Relaxed point defects in Tl2Ca3Cl8 (R-3m)

Each is one defect in a periodic cell, named by the atoms that it adds and removes. Nearby atoms may have rearranged, and its site needn't be the most stable one. Unless it was free, the lattice is the bulk crystal's, which may come from another functional.

One Cl vacancy (Ca12Cl31Tl8, charge +1), relaxed in r2SCAN:
51
Lattice="-8.197 -4.7326 7.3192 0 9.4651 7.3192 -8.197 4.7326 -7.3192" pbc="T T T"
Tl -8.145 4.746 -4.02
Cl -10.042 6.068 -1.675
Cl -4.088 2.371 -1.458
Cl -8.263 2.55 -1.5
Cl -6.297 5.84 -1.507
Cl -8.208 9.469 -1.46
Cl -12.246 2.336 -1.385
Ca -10.262 3.851 -0.266
Ca -4.114 -0.001 0.001
Ca -6.155 3.535 -0.015
Ca -2.034 3.525 0.019
Ca -8.168 7.158 0.018
Ca -6.186 10.589 0.018
Ca -14.314 3.531 0.132
Cl -8.27 4.735 1.377
Cl -6.05 1.261 1.494
Cl -2.211 1.265 1.534
Cl -4.104 4.596 1.454
Cl -10.102 8.37 1.52
Cl -8.201 11.66 1.521
Cl -14.015 1.213 1.557
Cl -12.155 4.428 1.558
Cl -6.277 8.354 1.552
Tl -12.282 7.044 3.299
Tl -4.077 7.087 3.461
Tl -7.982 -0.123 3.619
Tl -4.161 2.469 3.823
Tl -8.205 9.467 3.91
Tl -12.282 2.357 4.182
Cl -14.376 8.026 5.645
Cl -10.001 1.042 5.776
Cl -12.304 4.897 5.814
Cl -4.111 4.901 5.825
Cl -10.441 8.246 5.821
Cl -6.013 8.205 5.804
Cl -2.199 8.208 5.825
Cl -8.104 -2.25 5.895
Cl -6.201 1.046 5.897
Cl -8.196 4.722 5.862
Ca -12.567 9.325 7.054
Ca -8.167 2.367 7.339
Ca -10.238 5.929 7.306
Ca -6.155 5.931 7.321
Ca -2.065 5.924 7.323
Cl -12.337 7.159 8.698
Cl -8.19 -0.003 8.81
Cl -10.13 3.622 8.774
Cl -8.216 6.976 8.815
Cl -4.113 7.108 8.791
Cl -6.299 3.65 8.854
Tl -8.316 4.735 11.143

One Cl vacancy (Ca12Cl31Tl8, charge -1), relaxed in r2SCAN:
51
Lattice="-8.197 -4.7326 7.3192 0 9.4651 7.3192 -8.197 4.7326 -7.3192" pbc="T T T"
Tl -8.157 4.779 -3.848
Cl -12.248 2.335 -1.458
Cl -4.091 2.363 -1.46
Cl -8.191 2.505 -1.485
Cl -10.106 5.762 -1.466
Cl -6.323 5.812 -1.482
Cl -8.196 9.465 -1.432
Ca -4.1 0.011 0.007
Ca -6.132 3.562 0.009
Ca -8.199 7.075 0.006
Ca -10.241 10.645 0.006
Ca -12.195 0.043 0.104
Ca -10.235 3.439 0.099
Cl -14.249 1.234 1.442
Cl -12.292 4.625 1.44
Cl -6.026 1.266 1.473
Cl -2.215 1.26 1.538
Cl -8.193 4.719 1.498
Cl -10.108 8.362 1.522
Cl -6.299 8.366 1.531
Cl -8.197 11.668 1.524
Cl -4.089 4.543 1.55
Tl -8.856 0.379 2.824
Tl -11.94 2.163 3.334
Tl -4.079 7.088 3.384
Tl -12.314 7.039 3.475
Tl -4.162 2.29 3.945
Tl -8.202 9.463 3.908
Cl -12.29 4.934 5.841
Cl -4.094 4.901 5.807
Cl -10.364 8.209 5.84
Cl -5.988 8.191 5.795
Cl -2.193 8.195 5.809
Cl -8.21 -2.263 5.885
Cl -10.099 1.097 5.852
Cl -6.248 1.136 5.877
Cl -8.191 4.73 5.861
Cl -14.143 8.234 5.857
Ca -10.229 -1.177 7.318
Ca -6.142 -1.188 7.272
Ca -8.192 2.347 7.315
Ca -14.323 5.925 7.328
Ca -10.248 5.897 7.332
Ca -6.156 5.911 7.326
Cl -8.179 -0.01 8.792
Cl -8.204 6.948 8.796
Cl -12.281 7.101 8.824
Cl -4.092 7.096 8.769
Cl -10.074 3.636 8.869
Cl -6.295 3.653 8.854
Tl -8.161 4.821 11.268

One Cl vacancy (Ca12Cl31Tl8, charge -2, atomic moments summing to 0.3 μB), relaxed in r2SCAN:
51
Lattice="-8.197 -4.7326 7.3192 0 9.4651 7.3192 -8.197 4.7326 -7.3192" pbc="T T T"
Tl -8.038 4.826 -3.851
Cl -12.309 2.372 -1.544
Cl -8.154 2.56 -1.541
Cl -10.068 5.793 -1.512
Cl -4.054 2.392 -1.391
Cl -6.262 5.847 -1.442
Cl -8.196 9.465 -1.431
Ca -6.135 3.566 0.03
Ca -8.187 7.077 0.001
Ca -10.232 10.641 0.005
Ca -12.196 0.065 0.067
Ca -10.255 3.43 0.064
Ca -2.046 3.585 0.152
Cl -14.342 1.225 1.318
Cl -12.331 4.713 1.318
Cl -5.983 1.215 1.424
Cl -8.191 4.762 1.46
Cl -10.106 8.365 1.528
Cl -8.197 11.667 1.528
Cl -2.213 1.212 1.599
Cl -6.318 8.378 1.562
Cl -4.176 4.438 1.73
Tl -9.119 0.519 2.241
Tl -11.5 1.909 2.974
Tl -4.066 7.08 3.369
Tl -12.294 6.917 3.472
Tl -8.212 9.473 3.942
Tl -4.252 2.174 3.967
Cl -4.066 4.87 5.795
Cl -10.389 8.147 5.786
Cl -14.148 8.187 5.812
Cl -5.955 8.171 5.767
Cl -2.154 8.187 5.796
Cl -8.294 -2.162 5.917
Cl -6.381 1.157 5.908
Cl -8.198 4.683 5.93
Cl -12.29 4.865 5.88
Cl -10.351 1.245 6.373
Ca -6.162 -1.175 7.259
Ca -14.32 5.914 7.322
Ca -6.134 5.879 7.3
Ca -4.062 9.473 7.301
Ca -10.252 5.895 7.356
Ca -8.223 2.346 7.47
Cl -4.082 7.09 8.745
Cl -8.137 6.933 8.752
Cl -12.319 7.076 8.784
Cl -8.11 -0.05 8.923
Cl -6.249 3.673 8.912
Cl -10.026 3.76 9.054
Tl -8.103 4.954 11.293

One Ca vacancy (Ca11Cl32Tl8, charge -2), relaxed in r2SCAN:
51
Lattice="-8.197 -4.7326 7.3192 0 9.4651 7.3192 -8.197 4.7326 -7.3192" pbc="T T T"
Tl -8.166 4.722 -3.936
Cl -12.299 2.726 -1.642
Cl -8.165 2.51 -1.466
Cl -6.28 5.805 -1.481
Cl -10.074 5.862 -1.514
Cl -8.201 9.417 -1.46
Cl -4.097 2.378 -1.404
Ca -14.294 3.516 -0.03
Ca -10.298 3.507 -0.033
Ca -6.166 3.557 0.038
Ca -2.03 3.561 0.041
Ca -8.199 7.092 -0.005
Cl -5.982 1.253 1.525
Cl -2.213 1.255 1.526
Cl -12.293 4.629 1.489
Cl -8.197 4.767 1.452
Cl -6.323 8.323 1.503
Cl -10.114 8.383 1.471
Cl -8.224 11.675 1.456
Cl -4.1 4.544 1.564
Cl -14.433 1.529 1.742
Cl -10.165 1.518 1.738
Tl -4.099 7.173 3.318
Tl -8.227 -0.006 3.385
Tl -12.294 7.096 3.585
Tl -12.296 2.358 3.722
Tl -8.224 9.465 3.927
Tl -4.099 2.293 3.995
Cl -14.434 7.927 5.567
Cl -10.161 7.936 5.57
Cl -4.099 4.919 5.75
Cl -10.115 1.078 5.841
Cl -6.321 1.137 5.808
Cl -12.292 4.827 5.82
Cl -5.981 8.209 5.791
Cl -2.212 8.208 5.79
Cl -8.228 -2.215 5.856
Cl -8.194 4.692 5.86
Ca -8.197 2.367 7.316
Ca -14.293 5.941 7.338
Ca -10.298 5.949 7.341
Ca -6.166 5.904 7.276
Ca -2.029 5.902 7.274
Ca -4.097 9.464 7.317
Cl -4.096 7.084 8.718
Cl -8.198 0.042 8.773
Cl -10.072 3.597 8.826
Cl -6.28 3.654 8.792
Cl -8.167 6.947 8.777
Cl -12.298 6.733 8.95
Tl -8.167 4.737 11.249

One Ca vacancy (Ca11Cl32Tl8, charge -1, atomic moments summing to 0.8 μB), relaxed in r2SCAN:
51
Lattice="-8.197 -4.7326 7.3192 0 9.4651 7.3192 -8.197 4.7326 -7.3192" pbc="T T T"
Tl -8.186 4.712 -3.89
Cl -12.298 2.73 -1.513
Cl -6.255 5.832 -1.513
Cl -10.07 5.853 -1.503
Cl -8.226 9.407 -1.463
Cl -4.097 2.376 -1.428
Cl -8.197 2.513 -1.431
Ca -10.279 3.547 0.021
Ca -14.314 3.551 0.023
Ca -6.149 3.556 0.026
Ca -2.049 3.56 0.027
Ca -8.198 7.095 -0.004
Cl -8.197 11.68 1.424
Cl -5.996 1.257 1.52
Cl -2.199 1.259 1.52
Cl -4.1 4.558 1.548
Cl -8.17 4.782 1.452
Cl -6.323 8.333 1.493
Cl -10.143 8.355 1.505
Cl -12.295 4.687 1.591
Cl -14.33 1.645 1.939
Cl -10.264 1.639 1.933
Tl -8.207 -0.018 3.431
Tl -4.098 7.157 3.364
Tl -12.297 7.059 3.487
Tl -12.294 2.396 3.823
Tl -4.098 2.305 3.947
Tl -8.206 9.476 3.878
Cl -14.327 7.813 5.373
Cl -10.265 7.816 5.371
Cl -12.294 4.775 5.721
Cl -10.139 1.104 5.808
Cl -6.323 1.125 5.818
Cl -4.098 4.906 5.765
Cl -5.994 8.201 5.794
Cl -2.2 8.2 5.793
Cl -8.199 -2.217 5.889
Cl -8.168 4.678 5.857
Ca -8.196 2.366 7.316
Ca -14.315 5.907 7.29
Ca -10.275 5.911 7.291
Ca -6.15 5.902 7.288
Ca -2.046 5.9 7.287
Ca -4.097 9.464 7.316
Cl -8.195 6.951 8.744
Cl -4.097 7.085 8.736
Cl -8.225 0.053 8.774
Cl -10.07 3.605 8.814
Cl -6.251 3.625 8.825
Cl -12.296 6.728 8.822
Tl -8.186 4.747 11.201

One Tl vacancy (Ca12Cl32Tl7, charge -1), relaxed in r2SCAN:
51
Lattice="-8.197 -4.7326 7.3192 0 9.4651 7.3192 -8.197 4.7326 -7.3192" pbc="T T T"
Cl -12.272 2.378 -1.47
Cl -4.119 2.378 -1.469
Cl -8.198 9.432 -1.467
Cl -8.194 2.448 -1.341
Cl -10.167 5.864 -1.343
Cl -6.225 5.867 -1.344
Ca -12.318 0.012 -0.011
Ca -4.073 0.009 -0.014
Ca -14.342 3.528 -0.012
Ca -10.236 3.548 0.031
Ca -2.047 3.528 -0.014
Ca -6.156 3.553 0.029
Ca -8.196 7.083 0.031
Ca -10.226 10.654 -0.012
Ca -6.169 10.654 -0.011
Cl -14.229 1.253 1.446
Cl -2.163 1.252 1.441
Cl -8.197 11.688 1.449
Cl -10.438 1.251 1.548
Cl -5.951 1.254 1.543
Cl -12.325 4.53 1.546
Cl -4.064 4.53 1.541
Cl -8.196 4.729 1.526
Cl -10.092 8.404 1.545
Cl -6.305 8.405 1.546
Tl -8.193 0.036 3.39
Tl -12.273 7.082 3.391
Tl -4.12 7.079 3.391
Tl -12.456 2.271 3.872
Tl -3.931 2.269 3.872
Tl -8.194 9.647 3.872
Cl -8.194 -2.169 5.745
Cl -2.211 8.181 5.749
Cl -10.11 1.104 5.792
Cl -6.279 1.104 5.793
Cl -8.197 4.734 5.847
Cl -12.298 4.891 5.794
Cl -4.096 4.889 5.791
Cl -14.183 8.183 5.755
Cl -10.388 8.204 5.792
Cl -6.006 8.206 5.791
Ca -8.195 2.361 7.291
Ca -10.251 5.92 7.292
Ca -6.141 5.92 7.29
Cl -8.194 0.014 8.74
Cl -12.287 7.09 8.742
Cl -4.108 7.091 8.741
Cl -10.094 3.638 8.814
Cl -6.299 3.64 8.815
Cl -8.196 6.928 8.812
Tl -8.199 4.736 11.236

One interstitial Cl atom (Ca12Cl33Tl8, charge +1), loosely relaxed in r2SCAN:
53
Lattice="-8.197 -4.7326 7.3192 0 9.4651 7.3192 -8.197 4.7326 -7.3192" pbc="T T T"
Tl -8.177 4.721 -4.039
Cl -8.175 9.662 -1.551
Cl -12.461 2.25 -1.549
Cl -4.059 2.339 -1.514
Cl -8.222 2.596 -1.514
Cl -10.114 5.836 -1.549
Cl -6.357 5.815 -1.518
Ca -10.472 3.498 -0.276
Ca -8.265 7.311 -0.28
Ca -6.06 3.493 -0.119
Cl -12.302 4.569 1.424
Cl -10.103 8.366 1.424
Cl -6.012 1.28 1.454
Cl -2.218 1.28 1.52
Cl -10.289 1.422 1.492
Cl -4.124 4.559 1.457
Cl -6.372 8.192 1.484
Cl -14.129 1.268 1.554
Cl -8.163 11.601 1.552
Cl -8.666 3.804 1.999
Cl -7.604 5.629 2.019
Tl -12.32 7.113 3.383
Tl -8.149 -0.062 3.465
Tl -4.018 7.081 3.466
Tl -4.156 2.394 3.856
Tl -12.282 2.406 3.952
Tl -8.223 9.434 3.952
Cl -8.215 -2.234 5.813
Cl -10.089 1.091 5.777
Cl -6.291 1.063 5.8
Cl -8.187 4.727 5.831
Cl -12.301 4.898 5.824
Cl -4.067 4.91 5.8
Cl -14.179 8.188 5.842
Cl -10.391 8.206 5.825
Cl -5.985 8.188 5.774
Cl -2.171 8.226 5.81
Ca -10.241 -1.183 7.308
Ca -6.209 -1.206 7.338
Ca -8.19 2.358 7.308
Ca -14.315 5.929 7.339
Ca -10.224 5.904 7.318
Ca -6.136 5.912 7.308
Ca -2.058 5.973 7.334
Ca -12.29 9.433 7.342
Ca -4.092 9.454 7.308
Cl -8.221 -0.002 8.786
Cl -10.094 3.624 8.814
Cl -6.28 3.624 8.808
Cl -8.183 6.928 8.815
Cl -12.274 7.087 8.799
Cl -4.106 7.114 8.785
Tl -8.171 4.718 11.191

One interstitial Cl atom (Ca12Cl33Tl8, charge -1), relaxed in r2SCAN:
53
Lattice="-8.197 -4.7326 7.3192 0 9.4651 7.3192 -8.197 4.7326 -7.3192" pbc="T T T"
Tl -8.024 4.693 -3.869
Cl -10.025 5.785 -1.565
Cl -12.32 2.453 -1.514
Cl -8.097 2.494 -1.518
Cl -6.207 5.814 -1.492
Cl -8.203 9.463 -1.493
Cl -4.021 2.285 -1.326
Ca -8.144 7.086 -0.063
Ca -10.186 3.498 -0.033
Ca -6.073 3.542 0.046
Ca -10.226 10.627 0.005
Ca -4.081 -0.038 0.1
Ca -1.967 3.395 0.24
Cl -10.403 1.128 1.276
Cl -12.206 4.582 1.449
Cl -8.151 4.776 1.359
Cl -14.2 1.31 1.481
Cl -10.063 8.331 1.482
Cl -6.26 8.371 1.47
Cl -8.169 11.625 1.505
Cl -6.012 1.233 1.561
Cl -2.186 1.108 1.699
Cl -4.092 4.456 1.713
Tl -12.401 7.1 3.272
Tl -4.062 7.11 3.404
Tl -8.356 0.057 3.509
Tl -11.946 2.384 3.888
Tl -8.158 9.411 3.917
Tl -4.155 2.311 3.999
Cl -8.992 2.826 4.044
Cl -14.301 8.173 5.715
Cl -10.512 8.286 5.657
Cl -6.312 1.065 5.775
Cl -4.104 4.94 5.838
Cl -12.266 4.992 5.75
Cl -5.938 8.229 5.85
Cl -8.184 -2.313 5.945
Cl -8.134 5.242 5.884
Cl -2.185 8.188 5.852
Cl -10.512 0.807 6.099
Ca -8.437 2.507 6.769
Ca -12.423 9.523 7.178
Ca -6.157 -1.12 7.35
Ca -14.339 5.909 7.26
Ca -10.253 6.098 7.298
Ca -6.118 5.972 7.43
Cl -10.165 3.707 8.622
Cl -8.171 0.158 8.711
Cl -6.466 3.573 8.652
Cl -12.371 7.194 8.707
Cl -8.205 6.964 8.903
Cl -4.027 7.059 8.861
Tl -8.279 4.701 11.076

One interstitial Ca atom (Ca13Cl32Tl8, charge +2), relaxed in r2SCAN:
53
Lattice="-8.197 -4.7326 7.3192 0 9.4651 7.3192 -8.197 4.7326 -7.3192" pbc="T T T"
Tl -8.198 4.73 -3.374
Cl -12.249 2.39 -1.369
Cl -4.142 2.39 -1.369
Cl -8.197 9.411 -1.369
Cl -8.197 2.524 -1.305
Cl -10.107 5.833 -1.304
Cl -6.287 5.832 -1.307
Ca -10.248 3.546 0.206
Ca -6.144 3.545 0.204
Ca -8.196 7.1 0.204
Cl -14.351 1.176 1.412
Cl -2.041 1.176 1.412
Cl -8.197 11.837 1.412
Cl -10.448 1.23 1.633
Cl -5.946 1.229 1.633
Cl -12.355 4.531 1.634
Cl -4.038 4.532 1.632
Cl -8.195 4.731 1.635
Cl -10.104 8.429 1.632
Cl -6.29 8.43 1.632
Tl -8.197 -0.098 3.287
Tl -12.376 7.142 3.289
Tl -4.017 7.144 3.288
Tl -12.373 2.318 4.018
Tl -4.019 2.318 4.017
Tl -8.197 9.553 4.019
Cl -10.1 1.027 5.673
Cl -6.291 1.026 5.671
Cl -8.197 4.729 5.669
Cl -12.356 4.93 5.674
Cl -4.038 4.932 5.671
Cl -10.451 8.231 5.674
Cl -5.942 8.231 5.674
Cl -8.196 -2.38 5.897
Cl -14.353 8.285 5.899
Cl -2.04 8.285 5.899
Ca -8.195 2.36 7.101
Ca -10.249 5.914 7.102
Ca -6.145 5.914 7.101
Ca -10.29 -1.11 7.313
Ca -6.102 -1.111 7.312
Ca -14.301 5.837 7.314
Ca -2.093 5.835 7.313
Ca -12.207 9.464 7.314
Ca -4.186 9.464 7.314
Ca 0.001 9.462 7.317
Cl -10.106 3.626 8.61
Cl -6.284 3.626 8.607
Cl -8.196 6.934 8.61
Cl -8.195 0.048 8.674
Cl -12.249 7.07 8.675
Cl -4.144 7.069 8.675
Tl -8.195 4.728 10.682

One interstitial Tl atom (Ca12Cl32Tl9, charge +3), relaxed in r2SCAN:
53
Lattice="-8.197 -4.7326 7.3192 0 9.4651 7.3192 -8.197 4.7326 -7.3192" pbc="T T T"
Tl -8.201 4.76 -3.991
Cl -8.207 2.84 -2.07
Cl -9.89 5.796 -2.027
Cl -6.509 5.786 -2.019
Cl -12.468 2.282 -1.398
Cl -3.956 2.27 -1.364
Cl -8.219 9.737 -1.39
Ca -10.356 3.58 -0.265
Ca -6.065 3.573 -0.237
Ca -8.201 7.29 -0.197
Ca -4.193 -0.052 0.115
Ca -2.017 3.568 0.093
Cl -8.214 4.801 1.064
Cl -10.289 1.403 1.397
Cl -6.14 1.412 1.448
Cl -12.251 4.591 1.398
Cl -4.17 4.595 1.422
Cl -10.075 8.352 1.434
Cl -6.317 8.363 1.412
Cl -14.518 1.103 1.83
Cl -1.911 1.1 1.839
Cl -8.203 12.08 1.785
Tl -12.3 7.149 3.443
Tl -8.229 -0.525 3.535
Tl -8.236 2.825 3.45
Tl -4.122 7.168 3.483
Tl -12.244 2.496 3.921
Tl -8.185 9.301 3.913
Tl -4.188 2.508 3.952
Cl -10.066 1.06 5.799
Cl -6.38 1.063 5.789
Cl -12.351 4.919 5.824
Cl -8.205 4.695 5.922
Cl -4.077 4.921 5.856
Cl -10.353 8.171 5.868
Cl -6.063 8.185 5.916
Cl -14.158 8.255 5.899
Cl -2.263 8.257 5.942
Cl -8.217 -2.336 5.975
Ca -6.211 -1.165 7.394
Ca -10.3 5.861 7.366
Ca -6.13 5.868 7.394
Ca -14.308 6.005 7.388
Ca -2.118 5.997 7.422
Ca -12.224 9.414 7.37
Ca -8.218 2.328 7.457
Cl -8.207 -0.028 8.883
Cl -10.165 3.579 8.852
Cl -6.282 3.578 8.867
Cl -8.227 6.772 8.861
Cl -12.268 7.118 8.856
Cl -4.158 7.101 8.903
Tl -8.226 4.569 11.269

One interstitial Tl atom (Ca12Cl32Tl9, charge +1), loosely relaxed in r2SCAN:
53
Lattice="-8.197 -4.7326 7.3192 0 9.4651 7.3192 -8.197 4.7326 -7.3192" pbc="T T T"
Tl -8.194 4.732 -3.666
Cl -12.282 2.369 -1.452
Cl -8.194 2.533 -1.517
Cl -10.095 5.822 -1.516
Cl -6.295 5.828 -1.515
Cl -4.109 2.37 -1.449
Cl -8.198 9.441 -1.446
Ca -10.237 3.546 0.016
Ca -6.153 3.551 0.018
Ca -8.198 7.082 0.021
Cl -14.082 1.337 1.533
Cl -10.361 1.273 1.518
Cl -6.03 1.278 1.52
Cl -2.313 1.337 1.533
Cl -12.264 4.584 1.516
Cl -4.123 4.584 1.517
Cl -8.197 4.724 1.465
Cl -10.106 8.324 1.522
Cl -6.288 8.322 1.522
Cl -8.196 11.522 1.534
Tl -8.195 0.055 3.366
Tl -12.253 7.068 3.367
Tl -4.142 7.067 3.369
Tl -12.254 2.389 3.939
Tl -4.134 2.39 3.943
Tl -8.196 9.413 3.943
Cl -8.195 -2.059 5.762
Cl -10.109 1.141 5.787
Cl -6.283 1.144 5.788
Cl -8.196 4.734 5.85
Cl -12.262 4.869 5.788
Cl -4.13 4.868 5.792
Cl -14.08 8.121 5.767
Cl -2.315 8.122 5.767
Cl -10.356 8.184 5.789
Cl -6.04 8.184 5.791
Ca -10.293 -1.097 7.307
Ca -6.096 -1.095 7.307
Ca -8.197 2.374 7.291
Ca -14.294 5.821 7.311
Ca -2.1 5.824 7.313
Ca -10.24 5.912 7.291
Ca -6.152 5.911 7.294
Ca -12.201 9.461 7.311
Ca -4.194 9.46 7.312
Cl -8.196 0.013 8.75
Cl -10.098 3.636 8.825
Cl -6.301 3.636 8.828
Cl -8.197 6.926 8.826
Cl -12.287 7.089 8.754
Cl -4.108 7.09 8.758
Tl -8.2 4.733 10.975
Tl -8.197 4.73 14.627

One interstitial Tl atom (Ca12Cl32Tl9, charge +2, atomic moments summing to 0.8 μB), relaxed in r2SCAN:
53
Lattice="-8.197 -4.7326 7.3192 0 9.4651 7.3192 -8.197 4.7326 -7.3192" pbc="T T T"
Tl -8.198 4.729 -3.426
Cl -12.248 2.39 -1.373
Cl -4.143 2.39 -1.372
Cl -8.197 9.411 -1.372
Cl -8.197 2.528 -1.337
Cl -10.102 5.83 -1.337
Cl -6.291 5.83 -1.339
Ca -10.241 3.549 0.178
Ca -6.152 3.549 0.177
Ca -8.196 7.091 0.178
Cl -14.27 1.222 1.469
Cl -2.123 1.223 1.468
Cl -8.197 11.744 1.47
Cl -10.426 1.241 1.621
Cl -5.967 1.24 1.62
Cl -12.333 4.544 1.621
Cl -4.06 4.544 1.619
Cl -8.196 4.73 1.612
Cl -10.106 8.404 1.619
Cl -6.288 8.404 1.619
Tl -8.196 -0.075 3.29
Tl -12.36 7.132 3.291
Tl -4.032 7.132 3.29
Tl -12.359 2.328 4.018
Tl -4.033 2.327 4.017
Tl -8.197 9.532 4.018
Cl -10.106 1.054 5.687
Cl -6.286 1.053 5.686
Cl -8.197 4.73 5.691
Cl -12.335 4.915 5.687
Cl -4.058 4.914 5.685
Cl -10.426 8.22 5.685
Cl -5.967 8.222 5.684
Cl -8.196 -2.285 5.837
Cl -14.272 8.238 5.841
Cl -2.121 8.238 5.839
Ca -8.196 2.367 7.126
Ca -10.243 5.911 7.127
Ca -6.15 5.912 7.125
Ca -10.298 -1.093 7.313
Ca -6.093 -1.094 7.313
Ca -14.29 5.821 7.315
Ca -2.103 5.821 7.314
Ca -12.188 9.462 7.314
Ca -4.205 9.461 7.313
Cl -10.1 3.63 8.643
Cl -6.29 3.63 8.64
Cl -8.196 6.929 8.643
Cl -8.196 0.05 8.681
Cl -12.247 7.07 8.682
Cl -4.145 7.069 8.682
Tl -8.194 4.727 10.732
Tl -8.197 4.731 14.633

Cl in place of one Ca atom (Ca11Cl33Tl8, charge +1), loosely relaxed in r2SCAN:
52
Lattice="-8.197 -4.7326 7.3192 0 9.4651 7.3192 -8.197 4.7326 -7.3192" pbc="T T T"
Tl -8.14 4.536 -3.957
Cl -9.867 5.808 -1.683
Cl -5.922 5.828 -1.582
Cl -4.059 2.276 -1.453
Cl -12.267 2.654 -1.519
Cl -8.044 9.449 -1.495
Cl -8.217 2.486 -1.422
Ca -8.139 7.084 -0.064
Ca -10.205 10.567 -0.084
Ca -6.101 3.374 0.043
Ca -2.046 3.416 0.043
Ca -10.309 3.651 -0.024
Ca -6.11 10.462 0.175
Cl -14.123 0.162 0.432
Cl -8.092 4.744 1.336
Cl -12.301 4.967 1.276
Cl -10.071 8.277 1.41
Cl -5.968 1.106 1.517
Cl -2.096 1.135 1.512
Cl -4.084 4.433 1.534
Cl -6.238 8.161 1.507
Cl -8.188 11.547 1.485
Cl -14.11 2.064 2.433
Cl -10.499 2.118 2.509
Tl -12.301 7.263 3.224
Tl -8.226 -0.059 3.341
Tl -4.001 7.022 3.398
Tl -4.065 2.216 3.924
Tl -8.224 9.353 4.003
Tl -12.279 2.269 4.276
Cl -12.345 4.532 5.443
Cl -10.37 7.903 5.453
Cl -6.478 1.12 5.639
Cl -8.159 4.68 5.74
Cl -4.05 4.806 5.736
Cl -5.903 8.152 5.737
Cl -8.175 -2.164 5.793
Cl -10.427 1.119 5.801
Cl -2.098 8.145 5.775
Cl -14.291 8.389 6.129
Ca -6.069 -1.078 7.242
Ca -8.236 2.403 7.244
Ca -10.157 5.943 7.188
Ca -6.106 5.867 7.202
Ca -4.022 9.355 7.307
Cl -8.248 0.049 8.649
Cl -10.144 3.631 8.691
Cl -12.205 6.68 8.723
Cl -8.14 6.965 8.696
Cl -4.051 6.976 8.701
Cl -6.4 3.663 8.789
Tl -8.365 4.864 11.005

Cl in place of one Ca atom (Ca11Cl33Tl8, charge -1), relaxed in r2SCAN:
52
Lattice="-8.197 -4.7326 7.3192 0 9.4651 7.3192 -8.197 4.7326 -7.3192" pbc="T T T"
Tl -8.221 4.578 -3.814
Cl -12.267 2.761 -1.702
Cl -8.154 2.454 -1.463
Cl -6.281 5.746 -1.53
Cl -10.037 5.789 -1.536
Cl -4.035 2.366 -1.423
Cl -8.119 9.375 -1.404
Ca -10.291 3.448 -0.02
Ca -6.117 3.508 0.026
Ca -8.181 7.007 0.002
Ca -10.194 10.581 -0.014
Ca -6.06 10.488 0.192
Cl -8.18 4.675 1.441
Cl -5.883 1.231 1.523
Cl -2.08 1.29 1.499
Cl -12.298 4.605 1.477
Cl -4.071 4.565 1.531
Cl -10.106 8.289 1.472
Cl -14.391 1.563 1.614
Cl -6.301 8.153 1.571
Cl -8.195 11.544 1.552
Cl -10.297 1.462 1.753
Tl -8.202 0.085 3.329
Tl -12.213 7.069 3.439
Tl -4.012 7.139 3.395
Tl -4.002 2.336 3.913
Tl -12.228 2.388 3.866
Tl -8.221 9.348 4.002
Cl -14.435 7.84 5.649
Cl -10.344 8.038 5.607
Cl -6.291 1.291 5.733
Cl -8.2 -2.109 5.773
Cl -10.111 1.155 5.831
Cl -12.293 4.851 5.829
Cl -4.069 4.899 5.782
Cl -5.89 8.227 5.807
Cl -2.082 8.167 5.825
Cl -8.185 4.788 5.865
Ca -6.058 -1.044 7.116
Ca -10.2 -1.131 7.327
Ca -8.182 2.441 7.29
Ca -6.118 5.942 7.289
Ca -10.293 6.01 7.334
Cl -14.423 9.431 7.291
Ca -3.972 9.457 7.325
Cl -8.118 0.073 8.706
Cl -4.033 7.075 8.743
Cl -10.038 3.653 8.832
Cl -6.287 3.697 8.835
Cl -8.154 6.993 8.777
Cl -12.273 6.648 9.039
Tl -8.239 4.869 11.112

Cl in place of one Ca atom (Ca11Cl33Tl8, charge -3), relaxed in r2SCAN:
52
Lattice="-8.197 -4.7326 7.3192 0 9.4651 7.3192 -8.197 4.7326 -7.3192" pbc="T T T"
Tl -8.277 4.774 -3.855
Cl -12.272 2.519 -1.51
Cl -10.269 5.819 -1.463
Cl -6.446 5.918 -1.452
Cl -4.121 2.53 -1.361
Cl -8.167 2.588 -1.39
Cl -8.357 9.32 -1.425
Ca -4.135 0.141 0.046
Ca -14.276 3.408 0.04
Ca -10.33 3.483 0.059
Ca -6.184 3.712 0.093
Ca -8.448 7.118 0.067
Cl -8.177 11.814 1.439
Cl -4.096 4.736 1.536
Cl -8.283 4.791 1.504
Cl -6.555 8.344 1.501
Cl -10.279 8.564 1.514
Cl -6.007 1.411 1.586
Cl -2.266 1.402 1.608
Cl -12.328 4.598 1.587
Cl -14.447 1.439 1.821
Cl -10.125 1.496 1.825
Tl -4.077 7.727 3.167
Tl -8.153 -0.039 3.411
Tl -12.298 2.327 3.796
Tl -12.332 7.265 3.907
Tl -8.257 9.535 3.885
Tl -4.159 2.564 4.026
Cl -9.533 7.212 5.089
Cl -15.105 7.431 5.108
Cl -7.745 4.405 5.622
Cl -4.028 5.146 5.691
Cl -6.147 0.955 5.792
Cl -9.962 1.113 5.805
Cl -5.976 8.401 5.792
Cl -8.253 -2.225 5.93
Cl -12.367 4.705 5.877
Cl -2.227 8.437 5.861
Cl -12.348 8.064 6.988
Ca -6.184 5.991 7.144
Ca -2.006 6.062 7.249
Ca -7.939 2.347 7.274
Ca -14.239 6.079 7.347
Ca -10.229 -1.06 7.396
Ca -10.51 6.104 7.378
Cl -9.894 3.61 8.593
Cl -8.237 7.04 8.615
Cl -4.142 7.203 8.703
Cl -8.124 0.043 8.781
Cl -6.186 3.806 8.797
Cl -12.33 5.9 9.525
Tl -8.29 4.833 11.092
